Relaxed structures: Fm-3m Cu(110) on I-42d AgGaTe2(110)

6 cells of Cu(110) on 1 of AgGaTe2(110), with [1-14] along [1-11]; the film is strained by +2.2% and −2.4% in the plane and +0.3% along its normal. The learned potential PET-MAD placed the film on the substrate, for up to three pairs of terminations. DFT then relaxed up to 6 Å on each side of the interface, with the rest of the substrate held and the rest of the film rigid, and the same atoms of each slab alone.

The interface (10 Ag, 60 Cu, 10 Ga and 20 Te atoms), relaxed in r2SCAN+rVV10:
100
Lattice="7.5084 0 0 -2.1894 7.1821 0 0 0 48" pbc="T T F"
Te -1.161 6.201 7.275
Te 3.776 2.854 7.886
Ga 6.065 3.987 8.423
Ag 3.167 0.155 8.498
Ag -1.96 6.928 9.83
Te 0.125 2.63 9.997
Ga 2.579 3.597 10.088
Te 2.801 6.217 10.197
Te 3.825 2.63 12.221
Ga 3.754 0 12.3
Ag -1.095 3.591 12.3
Te -0.93 6.348 12.379
Ga 0 0 14.534
Ag 2.659 3.591 14.534
Te 2.824 6.348 14.455
Te 0.07 2.63 14.613
Te -1.024 6.221 16.689
Ag 3.754 0 16.768
Te 3.919 2.757 16.847
Ga -1.095 3.591 16.768
Te 0.165 2.757 18.924
Ag 0 0 19.003
Ga 2.659 3.591 19.003
Te 2.73 6.221 19.082
Ga 3.754 0 21.237
Te 3.825 2.63 21.158
Ag -1.095 3.591 21.237
Te -0.93 6.348 21.316
Ga -0.004 0.039 23.439
Ag 2.68 3.662 23.445
Te 2.809 6.409 23.41
Te 0.095 2.648 23.53
Ga 6.276 3.49 25.622
Te -1.073 6.143 25.551
Ag 3.656 0.061 25.717
Te 3.777 2.806 25.856
Te 0.142 2.818 27.79
Ag 1.192 0.131 28.044
Te 2.91 6.321 27.981
Ga 3.799 3.678 28.371
Cu 6.521 0.845 29.515
Cu 1.618 4.365 29.493
Cu 5.093 5.612 29.545
Cu 2.413 1.992 29.617
Cu 5.865 3.257 29.6
Cu 0.971 6.797 29.63
Cu 1.09 0.213 30.782
Cu 4.483 1.427 30.83
Cu 3.752 3.787 30.822
Cu -0.382 5.037 30.822
Cu 3.009 6.217 30.833
Cu 0.35 2.616 30.873
Cu 6.542 0.827 32.059
Cu 2.41 2.006 32.108
Cu 5.8 3.224 32.111
Cu 1.679 4.416 32.054
Cu 5.059 5.603 32.075
Cu 0.947 6.815 32.114
Cu 1.067 0.217 33.343
Cu 4.477 1.421 33.345
Cu 3.729 3.813 33.343
Cu -0.373 5.013 33.343
Cu 3.01 6.214 33.343
Cu 0.353 2.62 33.365
Cu 6.525 0.822 34.599
Cu 2.413 2.02 34.611
Cu 5.79 3.214 34.607
Cu 1.683 4.418 34.6
Cu 5.075 5.61 34.599
Cu 0.944 6.809 34.613
Cu 1.078 0.225 35.873
Cu 4.468 1.422 35.873
Cu 0.348 2.619 35.873
Cu 3.738 3.816 35.873
Cu -0.381 5.013 35.873
Cu 3.008 6.21 35.873
Cu 6.527 0.825 37.113
Cu 2.408 2.022 37.113
Cu 5.797 3.219 37.113
Cu 1.678 4.416 37.113
Cu 5.067 5.613 37.113
Cu 0.948 6.81 37.113
Cu 1.078 0.23 38.35
Cu 4.467 1.427 38.35
Cu 0.348 2.624 38.35
Cu 3.737 3.821 38.35
Cu -0.382 5.018 38.35
Cu 3.007 6.215 38.35
Cu 6.525 0.826 39.648
Cu 2.406 2.023 39.648
Cu 5.795 3.22 39.648
Cu 1.676 4.417 39.648
Cu 5.065 5.614 39.648
Cu 0.946 6.811 39.648
Cu 1.076 0.227 40.785
Cu 4.465 1.424 40.785
Cu 0.346 2.621 40.785
Cu 3.735 3.818 40.785
Cu -0.384 5.015 40.785
Cu 3.005 6.212 40.785

The slab of I-42d AgGaTe2(110) alone (10 Ag, 10 Ga and 20 Te atoms), relaxed in r2SCAN+rVV10:
40
Lattice="7.5084 0 0 -2.1894 7.1821 0 0 0 34.56" pbc="T T F"
Te -1.161 6.201 6.656
Te 3.776 2.854 7.266
Ga 6.065 3.987 7.803
Ag 3.167 0.155 7.879
Ag -1.96 6.928 9.211
Te 0.125 2.63 9.377
Ga 2.579 3.597 9.469
Te 2.801 6.217 9.577
Te 3.825 2.63 11.601
Ga 3.754 0 11.68
Ag -1.095 3.591 11.68
Te -0.93 6.348 11.759
Te 2.824 6.348 13.835
Ga 0 0 13.914
Ag 2.659 3.591 13.914
Te 0.07 2.63 13.994
Ag 3.754 0 16.149
Ga -1.095 3.591 16.149
Te -1.024 6.221 16.07
Te 3.919 2.757 16.228
Te 0.165 2.757 18.304
Ag 0 0 18.383
Ga 2.659 3.591 18.383
Te 2.73 6.221 18.462
Te 3.825 2.63 20.538
Ga 3.754 0 20.617
Ag -1.095 3.591 20.617
Te -0.93 6.348 20.697
Ga 0.021 0.009 22.845
Te 2.833 6.357 22.796
Te 0.028 2.64 22.942
Ag 2.639 3.58 22.854
Te -0.957 6.219 24.957
Ga 6.315 3.595 25.077
Te 3.86 2.623 25.161
Ag 1.826 6.914 25.362
Ag 6.924 0.149 26.654
Ga 2.304 3.991 26.716
Te 0.017 2.84 27.256
Te 2.625 6.18 27.895

The strained slab of Fm-3m Cu(110) alone (60 Cu atoms), relaxed in r2SCAN+rVV10:
60
Lattice="7.5084 0 0 -2.1894 7.1821 0 0 0 25.6" pbc="T T F"
Cu 6.512 0.825 7.204
Cu 2.393 2.023 7.204
Cu 5.782 3.219 7.204
Cu 1.663 4.417 7.204
Cu 5.052 5.613 7.204
Cu 0.933 6.811 7.204
Cu 1.063 0.226 8.344
Cu 4.452 1.423 8.344
Cu 0.333 2.62 8.344
Cu 3.723 3.817 8.344
Cu -0.396 5.014 8.344
Cu 2.993 6.211 8.344
Cu 6.512 0.824 9.637
Cu 2.393 2.02 9.637
Cu 5.783 3.218 9.637
Cu 1.663 4.414 9.637
Cu 5.053 5.612 9.637
Cu 0.933 6.808 9.637
Cu 1.063 0.224 10.888
Cu 4.453 1.422 10.888
Cu 0.334 2.618 10.888
Cu 3.723 3.816 10.888
Cu -0.396 5.013 10.889
Cu 2.993 6.21 10.888
Cu 6.513 0.823 12.161
Cu 2.393 2.02 12.161
Cu 5.783 3.217 12.161
Cu 1.664 4.414 12.161
Cu 5.053 5.611 12.161
Cu 0.934 6.808 12.161
Cu 1.064 0.225 13.426
Cu 4.453 1.422 13.426
Cu 0.334 2.619 13.426
Cu 3.723 3.816 13.426
Cu -0.396 5.013 13.426
Cu 2.993 6.21 13.426
Cu 6.512 0.824 14.666
Cu 2.393 2.021 14.666
Cu 5.782 3.218 14.666
Cu 1.663 4.415 14.666
Cu 5.053 5.612 14.666
Cu 0.933 6.809 14.666
Cu 1.063 0.23 15.903
Cu 4.453 1.427 15.903
Cu 0.334 2.624 15.903
Cu 3.723 3.821 15.903
Cu -0.396 5.018 15.903
Cu 2.993 6.215 15.903
Cu 6.51 0.825 17.2
Cu 2.391 2.022 17.2
Cu 5.781 3.219 17.2
Cu 1.661 4.416 17.2
Cu 5.051 5.613 17.2
Cu 0.932 6.81 17.2
Cu 1.061 0.226 18.338
Cu 4.451 1.423 18.338
Cu 0.331 2.62 18.338
Cu 3.721 3.818 18.338
Cu -0.399 5.015 18.338
Cu 2.991 6.212 18.338
